Relaxed crystal structures

SrCaNb2O6 (Pmc21), relaxed in r2SCAN:
{"group": "Pmc2_1", "cell": {"a": 7.989, "b": 5.599, "c": 5.666}, "sites": [["Ca", "2a", 0, 0.7474, 0.048], ["Sr", "2b", 0.5, 0.7548, 0.9745], ["Nb", "4c", 0.7535, 0.2486, 0.0042], ["O", "2a", 0, 0.8205, 0.4849], ["O", "2b", 0.5, 0.6977, 0.5132], ["O", "4c", 0.7887, 0.4576, 0.2953], ["O", "4c", 0.725, 0.041, 0.7153]]}

Sr4Ca3Nb8O24 (Pm), relaxed in r2SCAN:
{"group": "Pm", "cell": {"a": 7.936, "b": 7.999, "c": 7.937, "beta": 90.2}, "sites": [["Ca", "1a", 0.398, 0, 0.35], ["Ca", "1a", 0.4024, 0, 0.8452], ["Ca", "1a", 0.9026, 0, 0.3346], ["Sr", "1b", 0.8783, 0.5, 0.8696], ["Sr", "1b", 0.3781, 0.5, 0.374], ["Sr", "1b", 0.3791, 0.5, 0.8707], ["Sr", "1b", 0.8772, 0.5, 0.3661], ["Nb", "2c", 0.1366, 0.2445, 0.1064], ["Nb", "2c", 0.6392, 0.2457, 0.6107], ["Nb", "2c", 0.6379, 0.2456, 0.1085], ["Nb", "2c", 0.1354, 0.2443, 0.6117], ["O", "1a", 0.6503, 0, 0.1442], ["O", "1a", 0.1757, 0, 0.6372], ["O", "1a", 0.592, 0, 0.5943], ["O", "1a", 0.1176, 0, 0.0962], ["O", "1b", 0.6213, 0.5, 0.0946], ["O", "1b", 0.1133, 0.5, 0.5814], ["O", "1b", 0.1603, 0.5, 0.132], ["O", "1b", 0.6681, 0.5, 0.6193], ["O", "2c", 0.3872, 0.2223, 0.0695], ["O", "2c", 0.8872, 0.2205, 0.5627], ["O", "2c", 0.6635, 0.2375, 0.8594], ["O", "2c", 0.1772, 0.219, 0.3595], ["O", "2c", 0.3871, 0.277, 0.643], ["O", "2c", 0.8878, 0.2661, 0.1489], ["O", "2c", 0.5965, 0.2641, 0.3593], ["O", "2c", 0.1092, 0.2794, 0.8586]]}

Ba2CaNb3O9 (P-3m1), relaxed in r2SCAN:
{"group": "P-3m1", "cell": {"a": 5.756, "c": 7.029}, "sites": [["Ca", "1a", 0, 0, 0], ["Ba", "2d", "1/3", "2/3", 0.3321], ["Nb", "1b", 0, 0, 0.5], ["Nb", "2d", "1/3", "2/3", 0.8355], ["O", "3e", 0.5, 0, 0], ["O", "6i", 0.1646, 0.8354, 0.6717]]}

Ba5Ca3Nb9O27 (R3), relaxed in r2SCAN:
{"group": "R3", "cell": {"a": 9.928, "c": 21.013}, "sites": [["Ba", "3a", 0, 0, 0.3333], ["Ba", "3a", 0, 0, 0.667], ["Ba", "9b", 0.3388, 0.0035, 0.2213], ["Ca", "9b", 0.2917, 0.2901, 0.0957], ["Nb", "3a", 0, 0, 0.165], ["Nb", "3a", 0, 0, 0.4987], ["Nb", "3a", 0, 0, 0.8329], ["Nb", "9b", 0.338, 0.334, 0.2755], ["Nb", "9b", 0.3338, -0.0002, 0.0547], ["O", "9b", 0.3363, 0.1706, 0.0008], ["O", "9b", 0.3294, 0.167, 0.3338], ["O", "9b", 0.3337, 0.1697, 0.6673], ["O", "9b", 0.1673, -0.0002, 0.1106], ["O", "9b", 0.1708, 0.0077, 0.4436], ["O", "9b", 0.1627, -0.0092, 0.7766], ["O", "9b", 0.1687, 0.1688, 0.2194], ["O", "9b", 0.1651, 0.1668, 0.5548], ["O", "9b", 0.1703, 0.1682, 0.8854]]}

Ba5Ca3Nb9O27 (Cmm2), relaxed in r2SCAN:
{"group": "Cmm2", "cell": {"a": 5.724, "b": 17.182, "c": 12.11}, "sites": [["Ca", "2a", 0, 0, 0.04], ["Ca", "4e", 0, 0.3395, 0.0127], ["Ba", "4e", 0, 0.337, 0.338], ["Ba", "2a", 0, 0, 0.672], ["Ba", "4e", 0, 0.3329, 0.6745], ["Nb", "2b", 0, 0.5, 0.1737], ["Nb", "4e", 0, 0.1664, 0.1708], ["Nb", "2b", 0, 0.5, 0.5027], ["Nb", "4e", 0, 0.1644, 0.5035], ["Nb", "2b", 0, 0.5, 0.8446], ["Nb", "4e", 0, 0.1666, 0.845], ["O", "2b", 0, 0.5, 0.0069], ["O", "4e", 0, 0.1677, 0.0067], ["O", "2b", 0, 0.5, 0.3362], ["O", "4e", 0, 0.1685, 0.3364], ["O", "2b", 0, 0.5, 0.6761], ["O", "4e", 0, 0.1663, 0.6756], ["O", "4c", 0.25, 0.25, 0.1656], ["O", "8f", 0.254, 0.0846, 0.1591], ["O", "4c", 0.25, 0.25, 0.5053], ["O", "8f", 0.2543, 0.0846, 0.5086], ["O", "4c", 0.25, 0.25, 0.8467], ["O", "8f", 0.2527, 0.0843, 0.8475]]}

Ba5Ca3Nb9O27 (Cm), relaxed in r2SCAN:
{"group": "Cm", "cell": {"a": 10.224, "b": 5.917, "c": 20.624, "beta": 90.69}, "sites": [["Ba", "2a", 0.3333, 0, 0.105], ["Ba", "2a", 0.6723, 0, 0.211], ["Ba", "2a", 0.0063, 0, 0.3209], ["Ba", "2a", 0.3429, 0, 0.4433], ["Ba", "2a", 0.6793, 0, 0.5632], ["Ca", "2a", 0.347, 0, 0.6191], ["Ca", "2a", 0.1842, 0, 0.9091], ["Ca", "2a", 0.8489, 0, 0.9032], ["Nb", "2a", 0.6509, 0, 0.0203], ["Nb", "2a", 0.0003, 0, 0.0647], ["Nb", "2a", 0.3387, 0, 0.2679], ["Nb", "2a", 0.6749, 0, 0.3875], ["Nb", "2a", 0.011, 0, 0.5069], ["Nb", "2a", 0.6829, 0, 0.7581], ["Nb", "2a", 0.1828, 0, 0.758], ["Nb", "4b", 0.9366, 0.2505, 0.7593], ["O", "2a", 0.0088, 0, 0.9774], ["O", "2a", 0.4838, 0, -0.0054], ["O", "4b", 0.2386, 0.2757, -0.0256], ["O", "2a", 0.8269, 0, 0.0909], ["O", "4b", 0.5932, 0.2474, 0.0949], ["O", "2a", 0.18, 0, 0.2231], ["O", "4b", 0.9125, 0.2676, 0.2198], ["O", "2a", 0.5116, 0, 0.3327], ["O", "4b", 0.2556, 0.2579, 0.3339], ["O", "2a", 0.8371, 0, 0.4442], ["O", "4b", 0.5934, 0.2445, 0.443], ["O", "2a", 0.1732, 0, 0.5508], ["O", "4b", 0.9321, 0.241, 0.5512], ["O", "2a", 0.0152, 0, 0.7021], ["O", "2a", 0.5164, 0, 0.6968], ["O", "4b", 0.2671, 0.2505, 0.6977], ["O", "2a", 0.0202, 0, 0.8229], ["O", "2a", 0.5199, 0, 0.8169], ["O", "4b", 0.2687, 0.2478, 0.8211]]}

Ba5Ca3Nb9O26F (Cm), no spin, relaxed in r2SCAN:
{"group": "Cm", "cell": {"a": 10.192, "b": 5.843, "c": 20.329, "beta": 90.43}, "sites": [["Ba", "2a", 0.3333, 0, 0.105], ["Ba", "2a", 0.6791, 0, 0.2357], ["Ba", "2a", 0.0187, 0, 0.3516], ["Ba", "2a", 0.3562, 0, 0.4696], ["Ba", "2a", 0.6944, 0, 0.6109], ["Ca", "2a", 0.3608, 0, 0.6489], ["Ca", "2a", 0.1919, 0, 0.9376], ["Ca", "2a", 0.8644, 0, 0.9356], ["Nb", "2a", 0.654, 0, 0.0514], ["Nb", "2a", 0.0066, 0, 0.1701], ["Nb", "2a", 0.3492, 0, 0.2916], ["Nb", "2a", 0.6878, 0, 0.413], ["Nb", "2a", 0.0255, 0, 0.5333], ["Nb", "2a", 0.6945, 0, 0.7872], ["Nb", "2a", 0.1939, 0, 0.7856], ["Nb", "4b", 0.9476, 0.2496, 0.787], ["F", "2a", 0.0249, 0, 1.0004], ["O", "2a", 0.502, 0, 0.0099], ["O", "4b", 0.2511, 0.2724, 0.0093], ["O", "2a", 0.8454, 0, 0.1302], ["O", "4b", 0.5935, 0.2489, 0.1288], ["O", "2a", 0.1896, 0, 0.2399], ["O", "4b", 0.9346, 0.2501, 0.2401], ["O", "2a", 0.5192, 0, 0.352], ["O", "4b", 0.2691, 0.2491, 0.3517], ["O", "2a", 0.8506, 0, 0.4625], ["O", "4b", 0.6048, 0.2478, 0.4635], ["O", "2a", 0.1859, 0, 0.5766], ["O", "4b", 0.9418, 0.2418, 0.5751], ["O", "2a", 0.0272, 0, 0.7269], ["O", "2a", 0.5308, 0, 0.7218], ["O", "4b", 0.2775, 0.2546, 0.7224], ["O", "2a", 0.0308, 0, 0.8513], ["O", "2a", 0.5301, 0, 0.8462], ["O", "4b", 0.2796, 0.2477, 0.8508]]}
